Relaxed surfaces of CoCuBeSi (F-43m)

Miller indices refer to the conventional cell with roughly a = 5.4 Å. A slab's termination, or an adsorbate's site, needn't be the most stable one. Unless it was free, the lattice is the bulk crystal's, which may come from another functional.

A (111) slab (4 Be, 4 Co, 4 Cu and 4 Si atoms, net moment 1.6 μB), relaxed in r2SCAN with the first 6 atoms held:
16
Lattice="3.8561 0 0 -1.9281 3.3395 0 0 0 25.9193" pbc="T T F"
Co 1.928 1.113 10.994
Si 0 2.226 11.773
Cu 0 0 12.563
Be 1.928 1.113 13.357
Co 0 2.226 14.137
Si 0 0 14.916
Be 0 2.226 7.271
Si 1.928 1.113 7.868
Co 0 0 8.07
Cu 0 2.226 9.46
Be 0 0 10.274
Cu 1.928 1.113 15.7
Be 0 2.226 16.389
Co 0 0 17.369
Si 1.928 1.113 18.045
Cu 0 2.226 18.628

A (110) slab (12 Be, 12 Co, 12 Cu and 12 Si atoms), relaxed in r2SCAN:
48
Lattice="6.6693 0 0 -2.2296 6.2959 0 0 0 23.7803" pbc="T T F"
Cu 4.46 1.562 7.031
Si 0.046 2.329 7.001
Cu 0.01 4.71 7.031
Si 2.266 5.476 7.001
Co 6.637 0.024 7.138
Co 2.188 3.172 7.138
Be 2.18 0.826 7.15
Be 4.4 3.974 7.15
Si 3.35 2.346 8.92
Si -1.1 5.494 8.92
Be 5.545 0.793 8.959
Co -1.101 3.137 9.024
Be 1.096 3.941 8.959
Co 1.119 6.285 9.024
Cu 1.092 1.585 9.061
Cu 3.312 4.733 9.061
Cu 4.441 1.576 10.887
Co 2.226 3.143 10.89
Cu -0.009 4.723 10.887
Co -2.223 6.291 10.89
Be 2.238 0.778 10.961
Si -0.011 2.363 10.972
Be 4.458 3.926 10.961
Si 2.209 5.511 10.972
Be 5.573 0.778 12.819
Si 3.323 2.363 12.808
Be 1.123 3.926 12.819
Si -1.126 5.511 12.808
Cu 1.106 1.576 12.893
Co -1.108 3.143 12.89
Cu 3.326 4.723 12.893
Co 1.111 6.291 12.89
Cu 4.427 1.585 14.72
Cu -0.023 4.733 14.72
Be 2.21 0.793 14.822
Co 2.234 3.137 14.757
Be 4.43 3.941 14.822
Co -2.215 6.285 14.757
Si 0.015 2.346 14.861
Si 2.235 5.494 14.861
Co 3.303 0.024 16.642
Be 5.515 0.826 16.63
Co 5.523 3.172 16.642
Be 1.065 3.974 16.63
Cu 1.125 1.562 16.75
Cu 3.345 4.71 16.75
Si 3.38 2.329 16.78
Si -1.069 5.476 16.78

A (331) slab (10 Be, 10 Co, 10 Cu and 10 Si atoms, net moment 1.4 μB), relaxed in r2SCAN with the first 14 atoms held:
40
Lattice="3.8561 0 0 1.9281 8.3966 0 0 0 26.335" pbc="T T F"
Si 1.928 2.2 11.13
Co 3.856 0.879 11.448
Be 3.856 7.953 11.764
Cu 1.928 6.62 12.071
Si 3.856 5.291 12.381
Co 1.928 3.97 12.698
Be 3.856 2.648 13.014
Cu 1.928 1.315 13.321
Si 1.928 8.382 13.631
Co 3.856 7.062 13.948
Be 1.928 5.739 14.264
Cu 3.856 4.407 14.571
Si 1.928 3.077 14.881
Co 3.856 1.756 15.198
Si 1.928 1.059 7.296
Cu 3.856 2.406 7.277
Co 1.928 8.387 7.885
Be 3.856 7.132 7.982
Cu 1.928 5.786 8.283
Si 3.856 4.418 8.549
Co 1.928 3.1 8.834
Be 3.856 1.734 9.379
Cu 1.928 0.438 9.616
Si 1.928 7.464 9.903
Co 3.856 6.15 10.216
Be 1.928 4.828 10.448
Cu 3.856 3.54 10.793
Be 1.928 0.402 15.463
Cu 1.928 7.585 15.868
Si 3.856 6.165 16.148
Co 1.928 4.838 16.455
Be 3.856 3.527 16.683
Cu 1.928 2.104 16.975
Co 3.856 7.925 17.602
Be 1.928 6.622 17.978
Si 3.856 0.546 18.206
Cu 3.856 5.243 18.307
Co 3.856 2.712 18.673
Si 1.928 3.865 18.728
Be 1.928 1.481 19.059
